Relaxed structures from a DFT study of the reaction O-SnBr3* + H2O → O-SnBr2(OH)* + HBr (co-reactant's ligand exchange; following O-H* + SnBr4 → O-SnBr3* + HBr; the grafted Sn is bonded to two O of the surface) on amorphous InGaZnO4 with 6.9 OH per nm²

They can include metastable forms and reference structures, such as a clean host or a free molecule. Learned potentials proposed many of the starting structures, and made any amorphous part.

A slab (Br3Ga12H13In12O55SnZn12), relaxed in r2SCAN+rVV10 with the first 49 atoms held:
108
Lattice="10.829 0 0 0.3179 10.7511 0 0 0 27.5" pbc="T T F"
H 6.159 1.301 6.038
H 9.985 6.903 6
O 6.706 1.677 6.732
H 1.831 8.44 6.737
O 10.09 6.826 6.95
O 8.868 9.608 7.05
H 6.772 5.285 7.134
O 2.513 8.651 7.381
H 3.297 10.146 7.561
Zn 3.717 7.121 7.902
Zn 6.086 3.032 8.03
O 6.423 4.947 7.963
O 2.601 5.678 8.016
In 7.698 0.346 8.124
Zn 0.766 6.134 8.088
Ga 9.493 8.29 8.071
O 3.888 10.652 8.162
O 5.386 7.717 8.442
O 4.489 2.702 9.114
O 0.259 7.92 9.051
O 1.716 3.176 9.243
Zn 1.709 9.127 9.236
Ga 4.83 9.322 9.173
O 7.258 2.042 9.269
In 2.622 1.39 9.402
H 9.552 5.044 9.396
O 10.501 5.272 9.447
O 6.345 10.305 9.376
O 8.415 7.617 9.45
In 3.377 4.463 9.578
In 6.727 6.307 9.645
O 9.246 10.389 9.787
O 0.994 0.127 9.881
O 3.435 8.629 10.243
In 5.629 1.426 10.6
O 8.09 4.944 10.619
O 4.987 5.459 10.582
Ga 10.218 0.599 10.681
O 9.913 2.411 10.734
Zn 8.079 2.971 10.749
In 10.23 7.105 10.838
In 7.68 9.351 10.783
In 0.573 3.853 10.89
O 3.678 0.929 11.12
O 2.184 5.177 11.183
Zn 4.381 7.154 11.381
O 6.287 7.765 11.385
O 6.467 2.804 11.964
Zn 2.419 8.977 11.968
O 0.56 8.5 11.9
O 6.575 0.071 11.974
O 1.525 2.301 12.075
O 10.388 5.541 12.209
Zn 5.672 4.57 12.291
Ga 8.668 4.982 12.431
O 9.962 0.327 12.528
O 8.759 8.32 12.47
Ga 2.89 1.194 12.867
O 3.318 7.331 12.913
Ga 7.1 7.547 13.07
Ga 10.281 9.326 13.122
O 8.903 3.293 13.172
In 2.332 5.451 13.25
O 7.17 5.72 13.205
O 3.043 10.115 13.331
In 10.759 2.159 13.43
In 6.519 1.258 13.6
O 4.263 4.615 13.659
O 4.441 1.672 13.884
O 6.027 8.465 14.225
Zn 4.113 8.635 14.172
O 0.982 4.045 14.355
O 1.636 1.371 14.484
O 1.166 6.642 14.696
Ga 4.725 3.26 14.782
O 10.781 9.62 14.881
O 6.592 2.95 15.012
Ga 8.381 3.368 14.967
O 7.435 0.043 15.054
H 1.698 7.313 15.184
Zn 1.872 10.328 15.219
O 9.732 2.163 15.436
O 9.074 5.03 15.378
Ga 10.952 5.29 15.47
O 8.41 7.969 15.638
Ga 7.024 9.203 15.608
Zn 9.224 0.355 15.746
O 2.833 8.659 15.67
In 1.497 2.628 16.123
O 3.605 3.202 16.277
Zn 10.259 8.484 16.396
Ga 8.408 6.354 16.499
H 3.194 8.614 16.563
O 1.399 0.73 17.009
H 3.8 3.764 17.04
O 0.756 4.388 17.005
O 10.275 6.635 17.024
O 5.99 9.11 17.086
O 6.986 5.832 17.42
O 9.922 10.136 17.4
H 5.837 9.952 17.522
H 0.687 0.496 17.62
H 6.471 6.596 17.709
H 9.29 10.11 18.123
Sn 0.669 5.71 18.512
Br 1.646 8.025 18.778
Br 2.679 4.52 19.525
Br 9.64 5.234 20.05

A slab (Br3Ga12H13In12O55SnZn12), relaxed in r2SCAN+rVV10 with the first 49 atoms held:
108
Lattice="10.829 0 0 0.3179 10.7511 0 0 0 27.5" pbc="T T F"
H 6.159 1.301 6.038
H 9.985 6.903 6
O 6.706 1.677 6.732
H 1.831 8.44 6.737
O 10.09 6.826 6.95
O 8.868 9.608 7.05
H 6.772 5.285 7.134
O 2.513 8.651 7.381
H 3.297 10.146 7.561
Zn 3.717 7.121 7.902
Zn 6.086 3.032 8.03
O 6.423 4.947 7.963
O 2.601 5.678 8.016
In 7.698 0.346 8.124
Zn 0.766 6.134 8.088
Ga 9.493 8.29 8.071
O 3.888 10.652 8.162
O 5.386 7.717 8.442
O 4.489 2.702 9.114
O 0.259 7.92 9.051
O 1.716 3.176 9.243
Zn 1.709 9.127 9.236
Ga 4.83 9.322 9.173
O 7.258 2.042 9.269
In 2.622 1.39 9.402
H 9.552 5.044 9.396
O 10.501 5.272 9.447
O 6.345 10.305 9.376
O 8.415 7.617 9.45
In 3.377 4.463 9.578
In 6.727 6.307 9.645
O 9.246 10.389 9.787
O 0.994 0.127 9.881
O 3.435 8.629 10.243
In 5.629 1.426 10.6
O 8.09 4.944 10.619
O 4.987 5.459 10.582
Ga 10.218 0.599 10.681
O 9.913 2.411 10.734
Zn 8.079 2.971 10.749
In 10.23 7.105 10.838
In 7.68 9.351 10.783
In 0.573 3.853 10.89
O 3.678 0.929 11.12
O 2.184 5.177 11.183
Zn 4.381 7.154 11.381
O 6.287 7.765 11.385
O 6.467 2.804 11.964
Zn 2.419 8.977 11.968
O 0.553 8.503 11.904
O 6.572 0.068 11.978
O 1.54 2.353 12.109
O 10.401 5.533 12.202
Zn 5.681 4.57 12.278
Ga 8.687 4.972 12.449
O 9.978 0.333 12.533
O 8.745 8.311 12.496
Ga 2.898 1.208 12.862
O 3.324 7.339 12.911
Ga 7.083 7.514 13.049
Ga 10.267 9.331 13.121
O 8.889 3.279 13.183
O 7.172 5.7 13.197
In 2.34 5.428 13.276
O 3.055 10.119 13.31
In 10.748 2.208 13.446
In 6.553 1.277 13.595
O 4.287 4.618 13.651
O 4.448 1.673 13.888
Zn 4.106 8.629 14.174
O 6.028 8.383 14.252
O 1.591 1.327 14.448
O 1.015 4.062 14.492
Ga 4.763 3.266 14.769
O 1.384 6.593 14.811
O 10.735 9.562 14.894
O 6.624 2.943 15.01
Ga 8.418 3.426 15.014
O 7.772 10.745 15.011
Zn 1.819 10.257 15.077
O 9.152 5.077 15.316
H 1.868 7.301 15.278
O 9.736 2.16 15.445
Ga 6.951 9.217 15.602
Zn 9.219 0.351 15.719
Ga 0.234 5.369 15.687
O 2.962 8.821 15.764
In 1.574 2.54 16.093
O 8.189 8.051 16.214
O 3.659 3.219 16.282
Ga 8.542 6.29 16.638
Zn 10.274 8.506 16.556
O 5.49 9.888 16.603
H 3.704 4.014 16.83
O 10.356 6.654 16.919
O 1.649 0.598 17.004
H 5.698 10.737 17.016
O 0.92 4.233 17.121
O 10.034 10.26 17.398
H 0.901 0.36 17.575
Sn 3.675 9.117 17.576
O 7.623 5.155 17.666
Br 4.85 6.864 17.691
H 0.526 4.329 17.993
H 6.961 5.565 18.228
H 9.459 10.293 18.166
Br 1.563 8.393 18.79
Br 4.431 10.696 19.38

A slab (Br3Ga12H13In12O55SnZn12), relaxed in r2SCAN+rVV10 with the first 49 atoms held:
108
Lattice="10.829 0 0 0.3179 10.7511 0 0 0 27.5" pbc="T T F"
H 6.159 1.301 6.038
H 9.985 6.903 6
O 6.706 1.677 6.732
H 1.832 8.44 6.737
O 10.09 6.826 6.95
O 8.868 9.608 7.05
H 6.772 5.285 7.134
O 2.513 8.651 7.381
H 3.297 10.146 7.561
Zn 3.717 7.121 7.902
Zn 6.086 3.032 8.03
O 6.423 4.947 7.963
O 2.601 5.678 8.016
In 7.698 0.346 8.124
Zn 0.766 6.134 8.088
Ga 9.493 8.29 8.071
O 3.888 10.652 8.162
O 5.386 7.717 8.442
O 4.489 2.702 9.114
O 0.259 7.92 9.051
O 1.716 3.176 9.243
Zn 1.709 9.127 9.236
Ga 4.83 9.322 9.173
O 7.258 2.042 9.269
In 2.622 1.39 9.402
H 9.552 5.044 9.396
O 10.501 5.272 9.447
O 8.415 7.617 9.45
O 6.345 10.305 9.376
In 3.377 4.463 9.578
In 6.727 6.307 9.645
O 9.246 10.39 9.787
O 0.994 0.127 9.881
O 3.435 8.628 10.243
In 5.629 1.426 10.6
O 8.09 4.944 10.619
O 4.987 5.459 10.582
Ga 10.218 0.599 10.681
O 9.913 2.411 10.734
Zn 8.079 2.971 10.749
In 10.23 7.105 10.838
In 7.68 9.351 10.783
In 0.573 3.853 10.89
O 3.678 0.929 11.12
O 2.184 5.177 11.183
Zn 4.381 7.154 11.381
O 6.286 7.765 11.385
O 6.467 2.804 11.964
Zn 2.419 8.978 11.968
O 0.556 8.502 11.904
O 6.575 0.07 11.973
O 1.526 2.301 12.075
O 10.389 5.541 12.207
Zn 5.671 4.568 12.289
Ga 8.67 4.983 12.431
O 9.964 0.326 12.53
O 8.754 8.316 12.488
Ga 2.889 1.192 12.869
O 3.322 7.335 12.914
Ga 7.089 7.54 13.064
Ga 10.28 9.327 13.131
O 8.901 3.295 13.173
In 2.341 5.454 13.249
O 7.168 5.716 13.202
O 3.044 10.115 13.328
In 10.757 2.164 13.428
In 6.528 1.262 13.598
O 4.268 4.616 13.659
O 4.445 1.672 13.88
O 6.029 8.435 14.239
Zn 4.112 8.643 14.181
O 0.989 4.044 14.351
O 1.625 1.363 14.481
O 1.181 6.641 14.698
Ga 4.729 3.258 14.78
O 10.758 9.604 14.9
O 7.446 0.029 15.034
O 6.598 2.952 15.008
Ga 8.383 3.393 14.971
H 1.702 7.315 15.192
Zn 1.863 10.324 15.228
O 9.085 5.069 15.342
O 9.73 2.181 15.439
Ga 10.962 5.294 15.461
Ga 6.96 9.236 15.632
Zn 9.22 0.369 15.74
O 2.829 8.661 15.677
O 8.328 8.012 15.877
In 1.496 2.627 16.117
O 3.605 3.198 16.27
Zn 10.23 8.516 16.463
H 3.247 8.67 16.547
Ga 8.429 6.324 16.556
O 5.721 9.361 16.941
O 1.402 0.735 17.015
H 3.789 3.763 17.034
O 0.758 4.391 17.002
O 10.295 6.641 17.035
H 5.645 10.238 17.325
O 7.113 5.53 17.446
O 9.952 10.204 17.421
H 0.667 0.504 17.599
H 6.6 6.13 17.995
H 9.328 10.205 18.151
Sn 0.724 5.736 18.492
Br 1.627 8.077 18.785
Br 2.818 4.609 19.42
Br 9.775 5.218 20.113

A slab (Br3Ga12H13In12O55SnZn12), relaxed in r2SCAN+rVV10 with the first 49 atoms held:
108
Lattice="10.829 0 0 0.3179 10.7511 0 0 0 27.5" pbc="T T F"
H 6.159 1.301 6.038
H 9.985 6.903 6
O 6.706 1.677 6.732
H 1.831 8.44 6.737
O 10.09 6.826 6.95
O 8.868 9.608 7.05
H 6.772 5.285 7.134
O 2.513 8.651 7.381
H 3.297 10.146 7.561
Zn 3.717 7.121 7.902
Zn 6.086 3.032 8.03
O 6.423 4.947 7.963
O 2.601 5.678 8.016
In 7.698 0.346 8.124
Zn 0.766 6.134 8.088
Ga 9.493 8.29 8.071
O 3.888 10.652 8.162
O 5.386 7.717 8.442
O 4.489 2.702 9.114
O 0.259 7.92 9.051
O 1.716 3.176 9.243
Zn 1.709 9.127 9.236
Ga 4.83 9.322 9.173
O 7.258 2.042 9.269
In 2.622 1.39 9.402
H 9.552 5.044 9.396
O 10.501 5.272 9.447
O 6.345 10.305 9.376
O 8.415 7.617 9.45
In 3.377 4.463 9.578
In 6.727 6.307 9.645
O 9.246 10.389 9.787
O 0.994 0.127 9.881
O 3.435 8.629 10.243
In 5.629 1.426 10.6
O 8.09 4.944 10.619
O 4.987 5.459 10.582
Ga 10.218 0.599 10.681
O 9.913 2.411 10.734
Zn 8.079 2.971 10.749
In 10.23 7.105 10.838
In 7.68 9.351 10.783
In 0.573 3.853 10.89
O 3.678 0.929 11.12
O 2.184 5.177 11.183
Zn 4.381 7.154 11.381
O 6.287 7.765 11.385
O 6.467 2.804 11.964
Zn 2.419 8.977 11.968
O 0.556 8.501 11.908
O 6.577 0.071 11.973
O 1.524 2.301 12.075
O 10.389 5.541 12.207
Zn 5.672 4.569 12.291
Ga 8.67 4.982 12.431
O 9.962 0.325 12.531
O 8.754 8.315 12.49
Ga 2.89 1.192 12.868
O 3.323 7.335 12.914
Ga 7.088 7.539 13.062
Ga 10.278 9.326 13.134
O 8.9 3.295 13.175
O 7.168 5.714 13.201
In 2.342 5.453 13.25
O 3.044 10.116 13.328
In 10.753 2.16 13.427
In 6.529 1.265 13.597
O 4.269 4.617 13.661
O 4.445 1.674 13.88
O 6.029 8.427 14.241
Zn 4.11 8.645 14.183
O 0.99 4.045 14.353
O 1.621 1.361 14.48
O 1.188 6.64 14.703
Ga 4.729 3.259 14.782
O 10.752 9.604 14.904
O 7.445 0.027 15.032
O 6.6 2.955 15.009
Ga 8.384 3.398 14.973
H 1.704 7.322 15.192
Zn 1.86 10.325 15.231
O 9.086 5.077 15.34
O 9.73 2.184 15.442
Ga 10.963 5.298 15.462
Ga 6.95 9.239 15.634
Zn 9.214 0.374 15.745
O 2.823 8.662 15.676
O 8.314 8.018 15.908
In 1.494 2.629 16.113
O 3.603 3.198 16.271
Zn 10.221 8.524 16.47
H 3.243 8.676 16.546
Ga 8.43 6.323 16.565
O 5.689 9.392 16.92
O 1.396 0.741 17.016
H 3.785 3.765 17.034
O 0.754 4.392 17.004
O 10.295 6.646 17.037
H 5.607 10.28 17.278
O 7.128 5.498 17.448
O 9.947 10.213 17.428
H 0.659 0.512 17.598
H 6.626 6.07 18.037
H 9.317 10.212 18.154
Sn 0.731 5.741 18.49
Br 1.625 8.084 18.792
Br 2.832 4.611 19.403
Br 9.791 5.22 20.119

A slab (Br3Ga12H15In12O56SnZn12), relaxed in r2SCAN+rVV10 with the first 49 atoms held:
111
Lattice="10.829 0 0 0.3179 10.7511 0 0 0 27.5" pbc="T T F"
H 6.159 1.301 6.038
H 9.985 6.903 6
O 6.706 1.677 6.732
H 1.831 8.44 6.737
O 10.09 6.826 6.95
O 8.868 9.608 7.05
H 6.772 5.285 7.134
O 2.513 8.651 7.381
H 3.297 10.146 7.561
Zn 3.717 7.121 7.902
Zn 6.086 3.032 8.03
O 6.423 4.947 7.963
O 2.601 5.678 8.016
In 7.698 0.346 8.124
Zn 0.766 6.134 8.088
Ga 9.493 8.29 8.071
O 3.888 10.652 8.162
O 5.386 7.717 8.442
O 4.489 2.702 9.114
O 0.259 7.92 9.051
O 1.716 3.176 9.243
Zn 1.709 9.127 9.236
Ga 4.83 9.322 9.173
O 7.258 2.042 9.269
In 2.622 1.39 9.402
H 9.552 5.044 9.396
O 10.501 5.272 9.447
O 6.345 10.305 9.376
O 8.415 7.617 9.45
In 3.377 4.463 9.578
In 6.727 6.307 9.645
O 9.246 10.389 9.787
O 0.994 0.127 9.881
O 3.435 8.629 10.243
In 5.629 1.426 10.6
O 8.09 4.944 10.619
O 4.987 5.459 10.582
Ga 10.218 0.599 10.681
O 9.913 2.411 10.734
Zn 8.079 2.971 10.749
In 10.23 7.105 10.838
In 7.68 9.351 10.783
In 0.573 3.853 10.89
O 3.678 0.929 11.12
O 2.184 5.177 11.183
Zn 4.381 7.154 11.381
O 6.287 7.765 11.385
O 6.467 2.804 11.964
Zn 2.419 8.977 11.968
O 0.563 8.488 11.911
O 6.592 0.08 11.976
O 1.524 2.293 12.056
O 10.367 5.521 12.208
Zn 5.679 4.574 12.296
O 9.966 0.319 12.527
Ga 8.658 4.932 12.474
O 8.762 8.317 12.488
Ga 2.9 1.191 12.866
O 3.336 7.337 12.92
Ga 7.098 7.54 13.054
Ga 10.287 9.323 13.13
In 2.367 5.452 13.241
O 7.16 5.721 13.201
O 8.873 3.265 13.283
O 3.064 10.103 13.326
In 10.751 2.168 13.405
In 6.582 1.32 13.577
O 4.271 4.608 13.657
O 4.464 1.655 13.863
O 6.059 8.447 14.244
Zn 4.138 8.643 14.176
O 1.021 4.048 14.322
O 1.645 1.356 14.448
O 1.209 6.647 14.703
Ga 4.72 3.238 14.77
O 10.796 9.606 14.893
O 7.506 0.083 15.014
O 6.584 2.992 14.974
Ga 8.409 3.363 15.167
H 1.731 7.315 15.205
Zn 1.909 10.319 15.198
O 9.108 5.133 15.277
Ga 10.978 5.289 15.4
O 9.878 2.176 15.451
Ga 6.988 9.306 15.6
Zn 9.284 0.38 15.717
O 2.863 8.654 15.69
O 8.365 8.095 15.876
In 1.455 2.603 16.085
O 3.567 3.189 16.247
Ga 8.484 6.4 16.476
Zn 10.281 8.566 16.481
H 3.292 8.697 16.554
O 5.773 9.434 16.933
O 1.441 0.717 17.007
H 3.737 3.763 17.007
O 0.683 4.375 16.981
O 10.311 6.693 17.048
O 8.137 3.256 17.246
H 5.66 10.329 17.266
O 7.168 5.642 17.447
O 9.997 10.254 17.434
H 0.689 0.469 17.563
H 7.627 4.053 17.551
H 8.99 3.295 17.7
H 6.654 6.24 17.998
H 9.334 10.244 18.129
Sn 0.738 5.751 18.444
Br 1.602 8.085 18.866
Br 2.867 4.635 19.315
Br 9.806 5.056 20.044

A slab (Br3Ga12H15In12O56SnZn12), relaxed in r2SCAN+rVV10 with the first 49 atoms held:
111
Lattice="10.829 0 0 0.3179 10.7511 0 0 0 27.5" pbc="T T F"
H 6.159 1.301 6.038
H 9.985 6.903 6
O 6.706 1.677 6.732
H 1.831 8.44 6.737
O 10.09 6.826 6.95
O 8.868 9.608 7.05
H 6.772 5.285 7.134
O 2.513 8.651 7.381
H 3.297 10.146 7.561
Zn 3.717 7.121 7.902
Zn 6.086 3.032 8.03
O 6.423 4.947 7.963
O 2.601 5.678 8.016
In 7.698 0.346 8.124
Zn 0.766 6.134 8.088
Ga 9.493 8.29 8.071
O 3.888 10.652 8.162
O 5.386 7.717 8.442
O 4.489 2.702 9.114
O 0.259 7.92 9.051
O 1.716 3.176 9.243
Zn 1.709 9.127 9.236
Ga 4.83 9.322 9.173
O 7.258 2.042 9.269
In 2.622 1.39 9.402
H 9.552 5.044 9.396
O 10.501 5.272 9.447
O 6.345 10.305 9.376
O 8.415 7.617 9.45
In 3.377 4.463 9.578
In 6.727 6.307 9.645
O 9.246 10.389 9.787
O 0.994 0.127 9.881
O 3.435 8.629 10.243
In 5.629 1.426 10.6
O 8.09 4.944 10.619
O 4.987 5.459 10.582
Ga 10.218 0.599 10.681
O 9.913 2.411 10.734
Zn 8.079 2.971 10.749
In 10.23 7.105 10.838
In 7.68 9.351 10.783
In 0.573 3.853 10.89
O 3.678 0.929 11.12
O 2.184 5.177 11.183
Zn 4.381 7.154 11.381
O 6.287 7.765 11.385
O 6.467 2.804 11.964
Zn 2.419 8.977 11.968
O 0.563 8.494 11.903
O 6.593 0.08 11.98
O 1.523 2.289 12.053
O 10.366 5.522 12.206
Zn 5.683 4.574 12.295
O 9.961 0.323 12.524
Ga 8.659 4.932 12.474
O 8.761 8.318 12.488
Ga 2.898 1.188 12.867
O 3.336 7.337 12.92
Ga 7.095 7.541 13.055
Ga 10.286 9.327 13.12
In 2.367 5.45 13.239
O 7.163 5.723 13.206
O 8.874 3.268 13.288
O 3.063 10.1 13.332
In 10.751 2.168 13.403
In 6.582 1.321 13.583
O 4.274 4.61 13.653
O 4.462 1.65 13.873
O 6.05 8.441 14.245
Zn 4.122 8.634 14.189
O 1.022 4.045 14.313
O 1.644 1.355 14.445
O 1.205 6.652 14.686
Ga 4.712 3.238 14.77
O 10.794 9.614 14.88
O 7.5 0.078 15.03
O 6.583 2.996 14.972
Ga 8.413 3.358 15.174
H 1.74 7.292 15.209
Zn 1.914 10.322 15.202
O 9.121 5.126 15.293
O 9.877 2.166 15.447
Ga 0.175 5.283 15.413
Ga 6.973 9.302 15.601
Zn 9.279 0.38 15.732
O 2.85 8.653 15.718
O 8.352 8.084 15.875
In 1.453 2.602 16.082
O 3.563 3.237 16.253
Zn 10.259 8.567 16.437
Ga 8.494 6.394 16.474
H 3.322 8.702 16.559
H 3.622 4.022 16.821
O 5.739 9.407 16.919
O 1.475 0.718 17.003
O 0.697 4.364 16.984
O 10.354 6.701 17.014
O 8.14 3.224 17.245
H 5.656 10.283 17.306
O 10.054 10.231 17.427
H 0.736 0.466 17.576
H 7.642 4.009 17.587
O 7.293 5.654 17.588
H 8.982 3.22 17.727
H 6.738 6.27 18.075
H 9.458 10.205 18.181
Br 3.134 5.97 18.381
Sn 0.611 5.743 18.479
Br 10.286 4.062 19.936
Br 0.269 7.773 19.944

A slab (Br3Ga12H15In12O56SnZn12), relaxed in r2SCAN+rVV10 with the first 49 atoms held:
111
Lattice="10.829 0 0 0.3179 10.7511 0 0 0 27.5" pbc="T T F"
H 6.159 1.301 6.038
H 9.985 6.903 6
O 6.706 1.677 6.732
H 1.831 8.44 6.737
O 10.09 6.826 6.95
O 8.868 9.608 7.05
H 6.772 5.285 7.134
O 2.513 8.651 7.381
H 3.297 10.146 7.561
Zn 3.717 7.121 7.902
Zn 6.086 3.032 8.03
O 6.423 4.947 7.963
O 2.601 5.678 8.016
In 7.698 0.346 8.124
Zn 0.766 6.134 8.088
Ga 9.493 8.29 8.071
O 3.888 10.652 8.162
O 5.386 7.717 8.442
O 4.489 2.702 9.114
O 0.259 7.92 9.051
O 1.716 3.176 9.243
Zn 1.709 9.127 9.236
Ga 4.83 9.322 9.173
O 7.258 2.042 9.269
In 2.622 1.39 9.402
H 9.552 5.044 9.396
O 10.501 5.272 9.447
O 6.345 10.305 9.376
O 8.415 7.617 9.45
In 3.377 4.463 9.578
In 6.727 6.307 9.645
O 9.246 10.389 9.787
O 0.994 0.127 9.881
O 3.435 8.629 10.243
In 5.629 1.426 10.6
O 8.09 4.944 10.619
O 4.987 5.459 10.582
Ga 10.218 0.599 10.681
O 9.913 2.411 10.734
Zn 8.079 2.971 10.749
In 10.23 7.105 10.838
In 7.68 9.351 10.783
In 0.573 3.853 10.89
O 3.678 0.929 11.12
O 2.184 5.177 11.183
Zn 4.381 7.154 11.381
O 6.287 7.765 11.385
O 6.467 2.804 11.964
Zn 2.419 8.977 11.968
O 0.559 8.5 11.903
O 6.591 0.076 11.979
O 1.517 2.285 12.051
O 10.368 5.525 12.204
Zn 5.685 4.575 12.291
O 9.954 0.328 12.525
Ga 8.658 4.942 12.466
O 8.758 8.321 12.496
Ga 2.887 1.181 12.864
O 3.344 7.341 12.923
Ga 7.092 7.543 13.057
Ga 10.287 9.332 13.128
In 2.359 5.459 13.236
O 7.165 5.724 13.21
O 8.872 3.294 13.297
O 3.059 10.097 13.334
In 10.749 2.175 13.408
In 6.577 1.303 13.584
O 4.266 4.609 13.638
O 4.457 1.635 13.855
Zn 4.129 8.637 14.2
O 1.012 4.05 14.315
O 6.062 8.436 14.264
O 1.642 1.362 14.449
Ga 4.687 3.225 14.739
O 1.194 6.662 14.656
O 10.779 9.628 14.889
O 6.565 2.974 14.971
O 7.476 0.081 15.068
Ga 8.419 3.381 15.175
H 1.727 7.31 15.171
Zn 1.907 10.332 15.212
O 9.874 2.185 15.44
O 9.129 5.124 15.389
Ga 0.191 5.294 15.431
Ga 6.973 9.286 15.641
Zn 9.268 0.405 15.737
O 2.832 8.653 15.708
O 8.352 8.092 15.997
In 1.446 2.609 16.095
O 3.583 3.2 16.249
Zn 10.289 8.609 16.489
Ga 8.578 6.409 16.597
H 3.287 8.675 16.56
H 3.625 4.012 16.784
O 5.692 9.412 16.912
O 1.476 0.724 17.008
H 7.018 2.778 17.037
O 0.805 4.416 16.991
O 10.449 6.736 17.014
O 7.901 3.135 17.216
H 5.572 10.295 17.271
O 10.056 10.29 17.431
H 0.73 0.475 17.573
H 7.73 4.011 17.657
O 7.537 5.629 17.836
Br 3.405 5.972 18.145
H 9.477 10.287 18.198
Sn 0.868 5.861 18.422
H 6.967 6.202 18.354
Br 0.8 8.105 19.609
Br 10.735 4.42 20.184

A slab (Br3Ga12H15In12O56SnZn12), relaxed in r2SCAN+rVV10 with the first 49 atoms held:
111
Lattice="10.829 0 0 0.3179 10.7511 0 0 0 27.5" pbc="T T F"
H 6.159 1.301 6.038
H 9.985 6.903 6
O 6.706 1.677 6.732
H 1.832 8.44 6.737
O 10.09 6.826 6.95
O 8.868 9.608 7.05
H 6.772 5.285 7.134
O 2.513 8.651 7.381
H 3.297 10.146 7.561
Zn 3.717 7.121 7.902
Zn 6.086 3.032 8.03
O 6.423 4.947 7.963
O 2.601 5.678 8.016
In 7.698 0.346 8.124
Zn 0.766 6.134 8.088
Ga 9.493 8.29 8.071
O 3.888 10.652 8.162
O 5.386 7.717 8.442
O 4.489 2.702 9.114
O 0.259 7.92 9.051
O 1.716 3.176 9.243
Zn 1.709 9.127 9.236
Ga 4.83 9.322 9.173
O 7.258 2.042 9.269
In 2.622 1.39 9.402
H 9.552 5.044 9.396
O 10.501 5.272 9.447
O 8.415 7.617 9.45
O 6.345 10.305 9.376
In 3.377 4.463 9.578
In 6.727 6.307 9.645
O 9.246 10.39 9.787
O 0.994 0.127 9.881
O 3.435 8.628 10.243
In 5.629 1.426 10.6
O 8.09 4.944 10.619
O 4.987 5.459 10.582
Ga 10.218 0.599 10.681
O 9.913 2.411 10.734
Zn 8.079 2.971 10.749
In 10.23 7.105 10.838
In 7.68 9.351 10.783
In 0.573 3.853 10.89
O 3.678 0.929 11.12
O 2.184 5.177 11.183
Zn 4.381 7.154 11.381
O 6.286 7.765 11.385
O 6.467 2.804 11.964
Zn 2.419 8.978 11.968
O 0.564 8.488 11.91
O 6.591 0.079 11.976
O 1.523 2.293 12.057
O 10.367 5.521 12.207
Zn 5.68 4.574 12.295
O 9.966 0.318 12.526
Ga 8.658 4.933 12.474
O 8.762 8.318 12.486
Ga 2.899 1.191 12.866
O 3.336 7.337 12.92
Ga 7.098 7.541 13.055
Ga 10.287 9.323 13.129
In 2.367 5.453 13.24
O 7.16 5.722 13.201
O 8.873 3.265 13.281
O 3.064 10.104 13.326
In 10.751 2.167 13.405
In 6.581 1.319 13.577
O 4.272 4.61 13.656
O 4.463 1.656 13.864
O 6.057 8.45 14.243
Zn 4.138 8.642 14.174
O 1.022 4.047 14.322
O 1.644 1.355 14.448
O 1.209 6.647 14.702
Ga 4.72 3.239 14.768
O 10.797 9.607 14.891
O 7.503 0.084 15.018
O 6.584 2.992 14.974
Ga 8.409 3.362 15.165
H 1.732 7.315 15.203
Zn 1.908 10.32 15.197
O 9.109 5.13 15.274
Ga 10.979 5.288 15.4
O 9.875 2.175 15.45
Ga 6.992 9.303 15.6
Zn 9.282 0.379 15.72
O 2.863 8.654 15.689
O 8.371 8.089 15.854
In 1.458 2.604 16.084
O 3.568 3.193 16.245
Ga 8.482 6.398 16.469
Zn 10.284 8.56 16.474
H 3.287 8.691 16.555
O 5.792 9.411 16.948
O 1.444 0.718 17.006
H 3.74 3.763 17.008
O 0.683 4.374 16.981
O 10.308 6.689 17.046
O 8.132 3.26 17.246
H 5.68 10.301 17.293
O 7.16 5.651 17.438
O 9.995 10.244 17.431
H 7.615 4.053 17.548
H 0.698 0.472 17.571
H 8.981 3.306 17.707
H 6.637 6.259 17.969
H 9.334 10.233 18.128
Sn 0.731 5.745 18.446
Br 1.604 8.077 18.862
Br 2.85 4.623 19.33
Br 9.79 5.055 20.038
